Relaxed point defects in Au2Se3O10 (Cmc21)

Each is one defect in a periodic cell, named by the atoms that it adds and removes. Nearby atoms may have rearranged, and its site needn't be the most stable one. Unless it was free, the lattice is the bulk crystal's, which may come from another functional.

Os in place of one Se atom (Au12O60OsSe17, charge -4), loosely relaxed in r2SCAN+rVV10:
90
Lattice="0 6.2934 -8.2694 8.3689 -3.1467 -8.2694 -8.3689 -3.1467 -8.2694" pbc="T T T"
Se 0.015 -0.79 -23.449
O -1.299 0.294 -23.252
O 0.003 -1.889 -22.258
O 0.085 1.068 -20.834
Os 0 0.667 -19.105
O -1.459 -0.336 -19.047
O 1.459 -0.322 -18.978
O -0.012 2.117 -18.156
O 0.011 -4.49 -18.064
O -4.103 0.218 -18.057
O 4.108 0.235 -18.04
O -0.014 -1.368 -16.724
Au -2.728 0.279 -16.544
Au 2.727 0.274 -16.52
O -2.376 2.256 -16.522
O 2.364 2.257 -16.51
O -2.921 -1.69 -16.232
O 2.902 -1.716 -16.217
O -5.477 1.432 -16.215
O 5.545 1.435 -16.224
Se -0.014 -0.769 -15.204
O -1.334 0.304 -15.032
O 1.318 0.275 -15.004
O -7.016 3.413 -14.973
O -4.069 3.033 -14.097
O 4.108 2.994 -14.093
O -0.045 -1.836 -13.982
O 4.056 -0.263 -13.91
O -4.069 -0.233 -13.901
Se -2.509 2.813 -13.525
Se 2.534 2.818 -13.523
Se 2.702 -3.509 -13.406
Se -2.702 -3.45 -13.435
Se -5.734 -0.385 -13.398
Se 5.711 -0.411 -13.394
O -0.012 1.463 -12.618
Au 5.582 2.849 -12.469
Au -2.705 -0.221 -12.425
Au 2.678 -0.248 -12.438
Au -5.564 2.844 -12.436
O -2.552 -2.192 -12.274
O 2.491 -2.225 -12.286
O -5.932 0.843 -12.272
O 5.888 0.834 -12.279
O -2.298 4.038 -12.32
O 2.389 4.037 -12.296
O -2.873 1.73 -12.178
O 2.848 1.714 -12.195
O -2.783 -4.558 -12.148
O 2.876 -4.583 -12.095
O -5.494 -1.501 -12.082
O 5.457 -1.515 -12.068
Se -0.008 0.834 -11.12
O -1.339 -0.235 -10.934
O 1.309 -0.244 -10.934
O -0.01 1.854 -9.861
O -4.339 -2.951 -9.781
O 4.328 -2.943 -9.755
O -4.045 0.223 -9.782
O 4.04 0.221 -9.786
Se -2.671 -2.78 -9.368
Se 2.665 -2.77 -9.339
Se -5.698 0.346 -9.269
Se 5.69 0.35 -9.275
Se -2.616 3.497 -9.284
Se 2.622 3.519 -9.29
O 0.003 -1.336 -8.53
O 0.027 4.921 -8.434
Au -2.681 0.27 -8.283
Au 2.677 0.279 -8.285
Au -5.665 -2.893 -8.23
Au 5.685 -2.881 -8.227
O 2.424 2.255 -8.16
O -5.865 -0.909 -8.122
O 5.851 -0.884 -8.108
O -2.466 2.242 -8.126
O -2.849 -1.695 -8.031
O 2.851 -1.683 -7.997
Se 0.005 -0.776 -7.003
O -1.328 0.271 -6.763
O 1.316 0.301 -6.773
O 0.028 -1.852 -5.793
O -3.995 -0.24 -5.61
O 3.987 -0.236 -5.619
O -0.013 1.406 -4.28
Au -2.66 -0.307 -4.106
Au 2.656 -0.299 -4.117
Se -0.004 0.777 -2.779
O -1.331 -0.287 -2.576
O 1.317 -0.304 -2.603

Os in place of one Se atom (Au12O60OsSe17, charge -2, atomic moments summing to 1.9 μB), loosely relaxed in r2SCAN+rVV10:
90
Lattice="0 6.2934 -8.2694 8.3689 -3.1467 -8.2694 -8.3689 -3.1467 -8.2694" pbc="T T T"
Se 0.039 -0.863 -23.498
Os 0.158 1.006 -19.59
O 1.208 -0.483 -19.505
O -1.339 0.021 -19.128
O 0.34 2.169 -18.301
O 0.016 -4.51 -18.056
O -4.042 0.172 -18.051
O 4.041 0.231 -18.095
O 0.037 -1.427 -16.758
Au -2.661 0.238 -16.578
Au 2.709 0.257 -16.569
O -2.377 2.214 -16.526
O 2.511 2.24 -16.389
O 2.874 -1.716 -16.296
O 5.523 1.399 -16.276
O -2.829 -1.719 -16.23
O -5.466 1.433 -16.248
Se 0.029 -0.804 -15.255
O -1.274 0.306 -15.105
O -7.045 3.422 -15.059
O 1.37 0.242 -15.042
O 7.047 3.302 -15.006
O -0.013 -1.81 -13.985
O -3.939 -0.331 -13.967
O -8.251 1.288 -13.951
O -4.168 2.925 -14.021
O 4.273 2.916 -13.91
O 4.192 -3.489 -13.785
O 4.039 -0.21 -13.819
Se -2.559 2.852 -13.456
Se -2.72 -3.503 -13.432
Se 2.518 -3.369 -13.427
Se -5.596 -0.38 -13.442
Se 2.638 2.773 -13.419
Se 5.713 -0.304 -13.336
O -0.362 -4.581 -12.84
O 0.065 1.46 -12.56
Au -2.614 -0.271 -12.46
Au -5.61 2.822 -12.53
Au 5.646 2.947 -12.351
O -2.46 -2.239 -12.298
Au 2.696 -0.23 -12.321
O -5.563 0.832 -12.254
O 2.408 4.03 -12.276
O 2.338 -4.621 -12.19
O 2.481 -2.205 -12.176
O 5.911 0.947 -12.195
O -2.776 1.684 -12.178
O -2.568 4.042 -12.21
O -3.031 -4.537 -12.085
O -5.47 -1.507 -12.127
O 2.901 1.717 -12.053
O 5.497 -1.428 -12.038
Se 0.007 0.835 -11.06
O -1.304 -0.267 -10.928
O 1.346 -0.218 -10.823
O -4.338 -2.957 -9.785
O -4.019 0.179 -9.795
O -0.054 1.836 -9.788
O 4.34 -2.899 -9.736
O 4.041 0.185 -9.711
Se -2.667 -2.808 -9.366
Se -5.685 0.297 -9.321
Se 5.71 0.28 -9.251
Se -2.667 3.429 -9.317
Se 2.674 3.463 -9.283
Se 2.682 -2.779 -9.249
O 0.041 4.794 -8.455
O 0 -1.406 -8.439
Au -5.67 -2.901 -8.272
Au -2.697 0.228 -8.276
Au 5.703 -2.928 -8.248
Au 2.681 0.258 -8.222
O -5.826 -0.92 -8.123
O 5.865 -0.94 -8.06
O -2.592 2.205 -8.116
O 2.515 2.239 -8.099
O -2.839 -1.74 -8.013
O 2.858 -1.699 -7.904
Se -0.021 -0.781 -6.94
O 1.289 0.317 -6.753
O -1.374 0.265 -6.749
O -0.011 -1.785 -5.668
O 3.985 -0.196 -5.653
O -0.015 1.453 -4.289
Au 2.649 -0.294 -4.154
Au -2.753 -0.269 -4.066
Se -0.009 0.794 -2.803
O -1.338 -0.276 -2.612
O 1.308 -0.299 -2.642

Os in place of one Se atom (Au12O60OsSe17), loosely relaxed in r2SCAN+rVV10:
90
Lattice="0 6.2934 -8.2694 8.3689 -3.1467 -8.2694 -8.3689 -3.1467 -8.2694" pbc="T T T"
Se 0.008 -0.79 -23.452
O 0.012 -1.738 -22.141
O 0.018 1.206 -20.429
O -1.559 -0.403 -19.056
O 1.577 -0.421 -19.055
Os 0.013 0.44 -18.835
O 0.003 -4.492 -18.059
O -4.121 0.24 -18.036
O 4.131 0.243 -18.02
O 0.025 1.731 -17.703
O 0.006 -1.084 -17.077
Au -2.766 0.276 -16.568
Au 2.775 0.272 -16.551
O -2.665 2.249 -16.397
O 2.678 2.244 -16.369
O -2.796 -1.692 -16.308
O 2.802 -1.696 -16.304
O -5.573 1.46 -16.247
O 5.584 1.46 -16.227
Se -0.001 -0.692 -15.458
O -1.322 0.348 -15.152
O 1.332 0.328 -15.135
O -7.034 3.45 -15.026
O 7.052 3.453 -15.02
O -0.017 -1.952 -14.45
O -4.001 -0.275 -13.952
O -4.258 3.009 -13.981
O 4.261 3 -13.982
O 4.374 -3.367 -13.877
O 4.011 -0.264 -13.932
Se 2.628 2.847 -13.468
Se -2.618 2.866 -13.484
Se -2.711 -3.476 -13.442
Se 2.705 -3.494 -13.415
Se 5.676 -0.354 -13.42
Se -5.666 -0.341 -13.444
O 0.017 1.444 -12.658
Au -2.655 -0.249 -12.466
Au 2.664 -0.248 -12.45
Au -5.592 2.878 -12.414
Au 5.613 2.874 -12.425
O -2.519 -2.222 -12.278
O 2.466 -2.22 -12.284
O -5.73 0.889 -12.27
O 5.779 0.883 -12.26
O -2.826 1.706 -12.202
O 2.868 1.698 -12.174
O 2.478 4.05 -12.243
O -2.474 4.055 -12.24
O -2.841 -4.583 -12.127
O 2.871 -4.578 -12.086
O -5.504 -1.467 -12.13
O 5.479 -1.471 -12.102
Se 0.003 0.834 -11.153
O -1.322 -0.251 -10.964
O 1.333 -0.244 -10.949
O -0.004 1.83 -9.873
O -4.413 -2.885 -9.791
O 4.413 -2.887 -9.769
O -3.98 0.269 -9.786
O 3.987 0.259 -9.783
Se -2.746 -2.819 -9.332
Se 2.745 -2.829 -9.311
Se -5.653 0.298 -9.337
Se 5.659 0.297 -9.336
Se -2.574 3.48 -9.261
Se 2.583 3.477 -9.278
O -0.005 -1.443 -8.501
O 0.004 4.836 -8.394
Au -5.717 -2.874 -8.266
Au 5.729 -2.874 -8.255
Au -2.651 0.27 -8.287
Au 2.652 0.27 -8.289
O -5.77 -0.897 -8.106
O 5.782 -0.896 -8.102
O -2.486 2.241 -8.076
O 2.503 2.242 -8.087
O -2.859 -1.683 -8.03
O 2.845 -1.685 -8.018
Se 0 -0.831 -6.997
O -1.334 0.242 -6.784
O 1.318 0.264 -6.8
O 0.013 -1.829 -5.722
O 3.988 -0.229 -5.63
O -0.014 1.463 -4.301
Au -2.662 -0.268 -4.116
Au 2.657 -0.27 -4.134
Se -0.002 0.819 -2.812
O -1.329 -0.266 -2.617
O 1.324 -0.265 -2.631

Os in place of one Se atom (Au12O60OsSe17, charge +2), loosely relaxed in r2SCAN+rVV10:
90
Lattice="0 6.2934 -8.2694 8.3689 -3.1467 -8.2694 -8.3689 -3.1467 -8.2694" pbc="T T T"
Se 0.002 -0.752 -23.345
O 0.003 -1.497 -21.899
O 0.001 1.583 -20.229
O -1.514 -0.356 -19.152
O 1.509 -0.359 -19.156
Os -0.001 0.526 -18.886
O 0 -4.467 -18.067
O -4.132 0.229 -18.038
O 4.132 0.23 -18.037
O 0.004 1.599 -17.559
O 0 -1.023 -17.202
Au -2.789 0.249 -16.559
Au 2.788 0.249 -16.559
O -2.659 2.22 -16.371
O 2.664 2.22 -16.366
O -2.802 -1.716 -16.325
O 2.797 -1.716 -16.329
O -5.568 1.45 -16.227
O 5.569 1.45 -16.225
Se 0 -0.74 -15.54
O -1.316 0.283 -15.173
O 1.317 0.28 -15.172
O -7.029 3.482 -15.014
O 7.031 3.48 -15.013
O -0.003 -2.064 -14.626
O -3.982 -0.29 -13.963
O 3.983 -0.285 -13.961
O -4.274 2.946 -13.96
O 4.276 2.946 -13.961
Se -2.709 -3.407 -13.561
Se 2.707 -3.402 -13.561
Se -5.638 -0.317 -13.443
Se 5.64 -0.32 -13.441
Se -2.601 2.87 -13.423
Se 2.602 2.87 -13.424
O 0.002 1.476 -12.618
Au -2.644 -0.258 -12.465
Au 2.646 -0.253 -12.462
Au -5.594 2.883 -12.485
Au 5.592 2.88 -12.483
O -2.631 -4.599 -12.277
O 2.617 -4.596 -12.279
O -2.516 -2.233 -12.319
O 2.521 -2.229 -12.317
O -5.596 0.921 -12.238
O 5.606 0.917 -12.237
O -2.808 1.698 -12.171
O 2.813 1.702 -12.168
O -2.57 4.065 -12.194
O 2.567 4.068 -12.198
O -5.504 -1.44 -12.131
O 5.498 -1.443 -12.131
Se -0.001 0.825 -11.128
O -1.322 -0.276 -10.969
O 1.327 -0.268 -10.963
O -4.408 -2.909 -9.778
O 4.41 -2.909 -9.776
O -3.947 0.24 -9.782
O 3.949 0.238 -9.78
O -0.006 1.777 -9.817
Se -5.623 0.272 -9.362
Se 5.625 0.274 -9.359
Se -2.748 -2.832 -9.295
Se 2.751 -2.833 -9.292
Se -2.574 3.455 -9.241
Se 2.574 3.454 -9.242
O 0.002 -1.493 -8.44
Au -5.73 -2.89 -8.272
Au 5.733 -2.891 -8.27
Au -2.636 0.248 -8.268
Au 2.636 0.248 -8.267
O 0.002 4.706 -8.192
O -5.771 -0.915 -8.13
O 5.778 -0.916 -8.131
O -2.521 2.222 -8.051
O -2.857 -1.704 -7.995
O 2.859 -1.703 -7.993
O 2.522 2.222 -8.05
Se 0.001 -0.851 -6.947
O -1.331 0.232 -6.755
O 1.33 0.235 -6.755
O 0.002 -1.823 -5.649
O -3.974 -0.279 -5.626
O 3.972 -0.273 -5.63
O -0.004 1.48 -4.317
Au -2.661 -0.252 -4.115
Au 2.661 -0.249 -4.118
Se -0.001 0.851 -2.822
O -1.328 -0.242 -2.625
O 1.329 -0.239 -2.628

Os in place of one Se atom (Au12O60OsSe17, charge -3, atomic moments summing to 0.9 μB), loosely relaxed in r2SCAN+rVV10:
90
Lattice="0 6.2934 -8.2694 8.3689 -3.1467 -8.2694 -8.3689 -3.1467 -8.2694" pbc="T T T"
Se 0.042 -0.858 -23.486
Os 0.167 0.973 -19.516
O 1.265 -0.467 -19.418
O -1.299 -0.013 -19.085
O 0.265 2.254 -18.331
O 0.015 -4.506 -18.066
O -4.05 0.167 -18.054
O 4.06 0.22 -18.106
O 0.038 -1.449 -16.728
Au -2.66 0.237 -16.575
Au 2.714 0.252 -16.573
O -2.334 2.215 -16.557
O 2.441 2.237 -16.434
O 2.9 -1.726 -16.287
O 5.515 1.394 -16.278
O -2.848 -1.723 -16.221
O -5.444 1.427 -16.236
Se 0.033 -0.81 -15.231
O -1.266 0.296 -15.085
O 1.372 0.233 -15.027
O 7.054 3.309 -15.006
O -7.036 3.412 -15.039
O -0.007 -1.822 -13.962
O -3.951 -0.32 -13.968
O -8.256 1.276 -13.951
O -4.152 2.935 -14.037
O 4.229 2.949 -13.971
O 4.172 -3.489 -13.768
O 4.051 -0.212 -13.828
Se -2.548 2.848 -13.476
Se 2.617 2.782 -13.469
Se -2.712 -3.51 -13.419
Se 2.497 -3.382 -13.39
Se -5.607 -0.382 -13.442
Se 5.725 -0.325 -13.339
O -0.335 -4.7 -12.828
O 0.06 1.47 -12.576
Au -2.615 -0.261 -12.465
Au -5.579 2.838 -12.507
O -2.467 -2.228 -12.301
Au 2.698 -0.214 -12.338
O -5.592 0.827 -12.259
Au 5.64 2.945 -12.347
O 2.379 4.028 -12.308
O 2.461 -2.185 -12.174
O 5.941 0.928 -12.221
O -2.776 1.697 -12.185
O -2.528 4.047 -12.238
O 2.356 -4.597 -12.127
O -3.014 -4.525 -12.065
O -5.468 -1.513 -12.132
O 2.911 1.728 -12.094
O 5.474 -1.442 -12.033
Se 0.008 0.853 -11.073
O -1.292 -0.259 -10.935
O 1.353 -0.187 -10.832
O -4.329 -2.969 -9.787
O -4.028 0.165 -9.802
O -0.058 1.867 -9.812
O 4.32 -2.906 -9.737
O 4.046 0.176 -9.715
Se -2.659 -2.8 -9.374
Se -5.689 0.302 -9.318
Se -2.654 3.435 -9.323
Se 2.672 3.478 -9.285
Se 2.668 -2.76 -9.249
Se 5.708 0.285 -9.243
O 0.003 -1.375 -8.445
O 0.05 4.798 -8.444
Au -5.66 -2.906 -8.263
Au -2.705 0.228 -8.275
Au 5.692 -2.929 -8.244
Au 2.682 0.259 -8.216
O -5.856 -0.923 -8.137
O 5.875 -0.938 -8.061
O -2.565 2.206 -8.132
O 2.478 2.242 -8.122
O -2.843 -1.744 -8.013
O 2.863 -1.705 -7.889
Se -0.026 -0.77 -6.936
O -1.38 0.266 -6.737
O 1.282 0.32 -6.735
O -0.021 -1.804 -5.689
O 3.997 -0.207 -5.656
O -0.025 1.448 -4.293
Au 2.652 -0.302 -4.161
Au -2.76 -0.272 -4.066
Se -0.01 0.791 -2.807
O -1.34 -0.277 -2.615
O 1.303 -0.301 -2.648

Os in place of one Se atom (Au12O60OsSe17, charge -1, atomic moments summing to 2.8 μB), loosely relaxed in r2SCAN+rVV10:
90
Lattice="0 6.2934 -8.2694 8.3689 -3.1467 -8.2694 -8.3689 -3.1467 -8.2694" pbc="T T T"
Se 0.007 -0.776 -23.435
O -1.314 0.314 -23.265
O 0.01 -1.753 -22.142
O 0.016 1.295 -20.393
O -1.535 -0.472 -19.097
O 1.551 -0.481 -19.093
Os 0.01 0.436 -18.849
O 0.012 -4.505 -18.062
O -4.144 0.245 -18.053
O 4.153 0.243 -18.046
O 0.015 1.714 -17.676
O 0.005 -1.034 -17.056
Au -2.773 0.292 -16.563
Au 2.784 0.282 -16.551
O -2.637 2.278 -16.389
O 2.658 2.266 -16.377
O -2.803 -1.688 -16.308
O 2.807 -1.705 -16.298
O -5.555 1.466 -16.234
O 5.582 1.459 -16.232
Se 0 -0.662 -15.43
O 1.337 0.337 -15.098
O -1.328 0.354 -15.111
O -7.029 3.452 -14.997
O -0.013 -1.946 -14.447
O -3.992 -0.287 -13.965
O 4.001 -0.287 -13.956
O -4.258 2.992 -13.978
O 4.271 2.986 -13.981
Se -5.656 -0.359 -13.454
Se -2.614 2.846 -13.486
Se 2.628 2.84 -13.485
Se -2.689 -3.495 -13.445
Se 2.69 -3.503 -13.437
Se 5.663 -0.362 -13.446
O 0.006 1.455 -12.638
Au -2.653 -0.263 -12.472
Au 2.656 -0.265 -12.465
Au -5.579 2.863 -12.411
Au 5.595 2.867 -12.416
O -2.484 -2.233 -12.295
O 2.466 -2.238 -12.296
O -5.722 0.868 -12.28
O 5.738 0.872 -12.279
O -2.462 4.04 -12.255
O 2.479 4.038 -12.255
O -2.834 1.69 -12.201
O 2.849 1.689 -12.197
O -2.817 -4.588 -12.117
O 2.837 -4.596 -12.107
O -5.482 -1.483 -12.14
O 5.48 -1.479 -12.126
Se 0.001 0.823 -11.141
O -1.325 -0.262 -10.967
O 1.328 -0.257 -10.955
O -0.008 1.809 -9.856
O -4.401 -2.878 -9.782
O 4.398 -2.875 -9.774
O -3.983 0.263 -9.782
O 3.993 0.262 -9.786
Se -2.734 -2.797 -9.315
Se 2.734 -2.809 -9.306
Se -5.657 0.306 -9.327
Se 5.663 0.309 -9.331
Se -2.566 3.493 -9.272
Se 2.574 3.502 -9.279
O -0.01 -1.405 -8.489
O 0.011 4.869 -8.387
Au -5.709 -2.87 -8.252
Au -2.655 0.286 -8.277
Au 2.655 0.287 -8.283
Au 5.72 -2.866 -8.249
O -5.792 -0.898 -8.107
O 5.79 -0.885 -8.103
O -2.468 2.252 -8.087
O 2.465 2.263 -8.102
O -2.866 -1.663 -8.014
O 2.847 -1.669 -8.01
Se -0.001 -0.802 -6.981
O -1.333 0.268 -6.764
O 1.32 0.278 -6.771
O 0.004 -1.822 -5.72
O -4.007 -0.243 -5.619
O 4.008 -0.249 -5.628
O -0.003 1.463 -4.302
Au -2.666 -0.28 -4.129
Au 2.668 -0.285 -4.139
Se 0.002 0.809 -2.816
O -1.325 -0.271 -2.63
O 1.325 -0.28 -2.644

Os in place of one Se atom (Au12O60OsSe17, charge +1, atomic moments summing to 0.9 μB), loosely relaxed in r2SCAN+rVV10:
90
Lattice="0 6.2934 -8.2694 8.3689 -3.1467 -8.2694 -8.3689 -3.1467 -8.2694" pbc="T T T"
Se 0.005 -0.784 -23.422
O 0.009 -1.696 -22.081
O 0.007 1.366 -20.355
O -1.543 -0.401 -19.114
O 1.555 -0.404 -19.116
Os 0.007 0.49 -18.847
O 0.007 -4.495 -18.05
O -4.132 0.238 -18.028
O 4.14 0.24 -18.022
O 0.012 1.717 -17.656
O 0.006 -1.018 -17.15
Au -2.774 0.269 -16.565
Au 2.783 0.269 -16.557
O -2.679 2.242 -16.375
O 2.692 2.241 -16.362
O -2.784 -1.696 -16.311
O 2.789 -1.697 -16.311
O -5.576 1.459 -16.231
O 5.584 1.459 -16.221
Se 0.002 -0.687 -15.505
O -1.318 0.339 -15.161
O 1.327 0.331 -15.153
O -7.034 3.455 -15.005
O 7.044 3.454 -15
O -0.005 -1.991 -14.56
O -3.992 -0.282 -13.958
O 3.999 -0.277 -13.947
O -4.289 2.968 -13.947
O 4.297 2.961 -13.943
Se -2.714 -3.483 -13.475
Se 2.717 -3.485 -13.472
Se -2.623 2.854 -13.45
Se -5.653 -0.335 -13.445
Se 5.66 -0.341 -13.435
Se 2.632 2.844 -13.44
O 0.01 1.425 -12.653
Au -2.648 -0.27 -12.468
Au 2.653 -0.268 -12.459
Au -5.588 2.867 -12.423
Au 5.599 2.865 -12.423
O -2.505 -2.246 -12.298
O 2.487 -2.244 -12.303
O -2.805 -4.606 -12.151
O -5.677 0.893 -12.248
O 5.696 0.891 -12.241
O -2.817 1.685 -12.183
O 2.837 1.684 -12.165
O -2.508 4.049 -12.22
O 2.515 4.048 -12.22
O 2.818 -4.603 -12.144
O -5.497 -1.463 -12.136
O 5.491 -1.464 -12.123
Se 0.002 0.807 -11.149
O -1.323 -0.284 -10.969
O 1.331 -0.277 -10.957
O -0.006 1.792 -9.862
O -4.419 -2.885 -9.778
O 4.425 -2.885 -9.768
O -3.964 0.264 -9.774
O 3.974 0.256 -9.772
Se -2.756 -2.819 -9.306
Se 2.761 -2.824 -9.299
Se -5.639 0.289 -9.338
Se 5.648 0.287 -9.335
Se -2.564 3.476 -9.25
Se 2.572 3.474 -9.257
O 0 -1.452 -8.475
O 0.003 4.823 -8.353
Au -5.724 -2.875 -8.256
Au -2.642 0.267 -8.27
Au 2.648 0.267 -8.272
Au 5.733 -2.876 -8.249
O -5.768 -0.899 -8.102
O 5.781 -0.899 -8.098
O -2.486 2.239 -8.063
O 2.5 2.239 -8.067
O -2.861 -1.686 -8.005
O 2.859 -1.686 -8.001
Se 0.003 -0.838 -6.972
O -1.33 0.239 -6.763
O 1.326 0.254 -6.773
O 0.013 -1.833 -5.693
O 3.981 -0.253 -5.63
O -3.977 -0.245 -5.623
O -0.005 1.478 -4.299
Au -2.653 -0.267 -4.122
Au 2.654 -0.268 -4.132
Se 0.001 0.829 -2.812
O -1.327 -0.259 -2.621
O 1.328 -0.261 -2.631

Os in place of one Se atom (Au12O60OsSe17, charge +4), loosely relaxed in r2SCAN+rVV10:
90
Lattice="0 6.2934 -8.2694 8.3689 -3.1467 -8.2694 -8.3689 -3.1467 -8.2694" pbc="T T T"
Au 2.564 -0.079 -20.895
Au -2.687 -0.096 -20.607
O 1.409 0.154 -19.28
Se -0.064 1.04 -19.288
O -1.278 -0.174 -19.202
O -0.197 -4.405 -18.027
O 4.019 0.056 -18.04
O -3.954 0.154 -17.888
O -0.058 1.82 -17.871
O 0.22 -1.448 -17.079
Au 2.766 0.16 -16.487
Au -2.611 -0.013 -16.434
O -2.71 -1.97 -16.331
O 5.552 1.254 -16.339
O 2.588 2.109 -16.333
O 2.943 -1.851 -16.105
O -5.586 1.304 -16.14
O -2.582 1.968 -16.144
Se 0.182 -1.082 -15.505
Se 8.259 2.12 -15.302
O 1.326 0.112 -15.068
O 6.933 3.204 -15.107
O -7.181 3.242 -15.04
O -1.239 -0.39 -14.917
O 0.601 -2.469 -14.594
Os 2.586 -3.097 -14.305
O 4.078 0.233 -14.016
O 8.287 1.152 -14.003
O -4.36 2.885 -13.995
O 4.311 3.156 -13.791
O -4.382 -3.163 -13.696
O -4.024 -0.142 -13.736
Se 5.745 -0.041 -13.542
O 2.107 -4.5 -13.401
Se -2.704 2.926 -13.394
Se -2.712 -3.306 -13.268
Se 2.652 3.108 -13.313
Se -5.67 -0.104 -13.224
O 2.617 -1.852 -13.061
Au 2.728 0.04 -12.538
O -0.01 1.62 -12.548
O -0.169 -4.428 -12.421
O 5.409 -1.299 -12.379
Au -2.651 -0.114 -12.278
O -2.83 4.23 -12.269
O 5.838 1.065 -12.237
O -2.478 -2.085 -12.075
O 2.539 4.28 -12.072
O -2.888 -4.458 -11.972
O -5.642 1.198 -12.013
O -2.852 1.852 -12.045
O 2.83 1.909 -12.009
O -5.569 -1.214 -11.894
O 1.331 -0.284 -11.146
Se 0.084 0.926 -11.084
O -1.313 -0.054 -10.789
O 4.262 -3.065 -9.832
O 3.915 0.156 -9.775
O -4.056 -0.021 -9.67
O 0.289 1.799 -9.738
O -4.339 -3.077 -9.552
Se 5.609 0.065 -9.393
Se -2.652 3.261 -9.363
Se 2.62 -2.953 -9.285
Se -5.658 0.181 -9.227
Se 2.72 3.297 -9.188
Se -2.656 -3.11 -9.099
O -0.02 4.683 -8.542
O 0.069 -1.559 -8.41
Au 5.625 -3.082 -8.346
Au -2.591 0.056 -8.258
O 5.627 -1.129 -8.151
Au 2.675 0.134 -8.209
Au -5.727 -3.053 -8.115
O -2.543 2.043 -8.145
O 2.834 -1.83 -7.989
O 2.674 2.101 -7.958
O -5.836 -1.008 -7.857
O -2.73 -1.897 -7.845
Se 0.056 -0.941 -6.908
O -1.258 0.206 -6.813
O 1.409 0.092 -6.658
O -3.989 -0.171 -5.953
O -0.068 -1.878 -5.594
Au -2.731 -0.11 -4.346
O -0.028 1.649 -4.303
Au 2.628 -0.035 -3.958
O -1.513 -0.079 -2.765
Se -0.12 0.977 -2.832
O 1.211 -0.086 -2.551

Os in place of one Se atom (Au12O60OsSe17, charge +3, atomic moments summing to 0.9 μB), loosely relaxed in r2SCAN+rVV10:
90
Lattice="0 6.2934 -8.2694 8.3689 -3.1467 -8.2694 -8.3689 -3.1467 -8.2694" pbc="T T T"
Au 2.564 -0.077 -20.892
Au -2.689 -0.099 -20.608
O 1.405 0.147 -19.277
Se -0.071 1.033 -19.279
O -1.279 -0.186 -19.199
O -0.186 -4.396 -18.04
O 4.017 0.05 -18.04
O -3.955 0.15 -17.891
O -0.062 1.805 -17.857
O 0.218 -1.446 -17.063
Au 2.763 0.161 -16.487
Au -2.613 -0.007 -16.433
O -2.699 -1.965 -16.325
O 5.545 1.252 -16.333
O 2.576 2.11 -16.334
O 2.94 -1.849 -16.1
O -5.576 1.302 -16.135
O -2.575 1.977 -16.147
Se 0.18 -1.076 -15.49
Se 8.262 2.119 -15.313
O 1.326 0.121 -15.064
O -7.182 3.242 -15.054
O 6.937 3.202 -15.109
O -1.241 -0.373 -14.913
O 0.588 -2.444 -14.559
Os 2.581 -3.098 -14.289
O 4.084 0.223 -14.014
O 8.292 1.145 -14.018
O -4.361 2.897 -13.997
O 4.311 3.161 -13.797
O -4.382 -3.145 -13.707
O -4.027 -0.136 -13.743
Se 5.747 -0.056 -13.531
O 2.093 -4.51 -13.409
Se -2.707 2.93 -13.395
Se -2.72 -3.319 -13.269
Se 2.656 3.106 -13.315
Se -5.672 -0.1 -13.226
O 2.632 -1.857 -13.039
O -0.01 1.63 -12.551
Au 2.734 0.044 -12.534
O -0.176 -4.422 -12.4
O 5.403 -1.301 -12.358
Au -2.649 -0.119 -12.289
O -2.824 4.225 -12.262
O 5.856 1.059 -12.239
O -2.471 -2.089 -12.082
O -2.854 1.847 -12.054
O 2.527 4.281 -12.076
O -2.913 -4.459 -11.97
O -5.642 1.197 -12.014
O 2.84 1.919 -12.006
O -5.577 -1.21 -11.899
O 1.331 -0.278 -11.149
Se 0.083 0.928 -11.092
O -1.308 -0.058 -10.804
O 4.259 -3.07 -9.835
O 3.923 0.157 -9.773
O -4.057 -0.014 -9.673
O 0.282 1.801 -9.745
O -4.332 -3.071 -9.563
Se 5.613 0.067 -9.386
Se -2.656 3.267 -9.356
Se 2.623 -2.948 -9.282
Se -5.657 0.182 -9.218
Se 2.723 3.299 -9.182
Se -2.653 -3.105 -9.106
O -0.022 4.684 -8.554
O 0.073 -1.573 -8.416
Au 5.623 -3.08 -8.345
Au -2.586 0.061 -8.267
Au 2.679 0.132 -8.206
Au -5.721 -3.055 -8.125
O 5.651 -1.123 -8.145
O -2.543 2.045 -8.146
O 2.845 -1.835 -7.984
O 2.657 2.102 -7.957
O -2.725 -1.891 -7.854
O -5.836 -1.008 -7.863
Se 0.052 -0.947 -6.918
O -1.248 0.209 -6.825
O 1.407 0.083 -6.659
O -3.987 -0.186 -5.941
O -0.075 -1.887 -5.605
Au -2.748 -0.112 -4.33
O -0.034 1.642 -4.311
Au 2.628 -0.035 -3.967
O -1.509 -0.082 -2.764
Se -0.12 0.975 -2.836
O 1.207 -0.091 -2.56
